Relaxed structures from a DFT study of the aqueous cleavage of the In-As bond of In(OH)2(H2O)-AsH2 (a cluster model of InAs) by acid hydrolysis with H3O⁺; 3 further explicit waters, hydrolysis

They can include metastable forms and fragments. Learned potentials proposed many of the starting structures.

The reactants' complex (1 As, 15 H, 1 In and 7 O atoms, charge +1, singlet), relaxed in B3LYP-D4 in a continuum of water:
24
pbc="F F F"
O -0.095 -1.385 1.438
In 1.137 0.24 0.994
O -0.597 1.47 2.016
O 2.174 -1.249 -0.572
As 3.239 1.394 1.952
O -2.382 1.159 0.001
O -1.995 -1.504 -0.359
O 0.196 1.049 -0.903
O -0.016 -1.322 -2.226
H 0.424 -2.202 1.388
H -1.38 1.46 1.41
H 1.51 -1.431 -1.28
H 2.929 -0.837 -1.02
H 3.86 1.485 0.56
H 2.585 2.768 1.825
H 0.146 0.315 -1.566
H -2.476 0.184 -0.15
H -3.22 1.573 -0.252
H -2.611 -2.229 -0.177
H -1.298 -1.528 0.375
H -0.357 2.405 2.122
H -0.748 1.283 -0.725
H -0.2 -1.555 -3.149
H -0.826 -1.544 -1.703

The products' complex (1 As, 15 H, 1 In and 7 O atoms, charge +1, singlet), relaxed in B3LYP-D4 in a continuum of water:
24
pbc="F F F"
O -0.84 -0.681 1.572
In 1.038 0.132 1.339
O 2.605 0.578 2.558
O 0.242 2.252 1.622
As -2.058 1.982 -0.858
O 1.377 0.653 -0.771
O -0.645 -2.596 -0.244
O 1.773 -1.948 0.761
O -0.125 -0.857 -2.278
H -1.507 -0.001 1.386
H 3.179 -0.199 2.642
H 0.906 2.95 1.489
H -0.465 2.42 0.957
H -1.505 1.961 -2.276
H -2.658 0.588 -0.954
H -3.347 2.69 -1.248
H 0.801 0.088 -1.39
H 1.14 1.578 -0.958
H -0.921 -1.941 0.462
H -1.204 -3.381 -0.149
H 2.526 -1.951 0.148
H 1.027 -2.412 0.298
H -0.411 -1.559 -1.643
H -0.928 -0.346 -2.467

An intermediate (1 As, 15 H, 1 In and 7 O atoms, charge +1, singlet), relaxed in B3LYP-D4 in a continuum of water:
24
pbc="F F F"
O -0.349 -1.892 -0.797
In 0.441 -0.357 0.347
O 1.632 -0.766 1.992
O -1.438 -0.339 1.658
As -0.131 2.106 -0.431
O -3.398 0.471 0.081
O -2.424 -0.83 -2.08
O 2.402 -0.4 -0.893
O 4.028 0.038 1.188
H 0.327 -2.224 -1.408
H 1.207 -0.448 2.804
H -1.671 -1.213 2.009
H -2.227 -0.033 1.113
H 1.05 3.007 -0.622
H -1.018 2.883 0.493
H -0.844 2.195 -1.745
H -3.104 0.037 -0.765
H -3.316 1.424 -0.077
H -3.003 -1.546 -2.382
H -1.641 -1.283 -1.647
H 2.429 0.276 -1.59
H 3.154 -0.195 -0.269
H 3.202 -0.266 1.665
H 4.694 -0.645 1.356
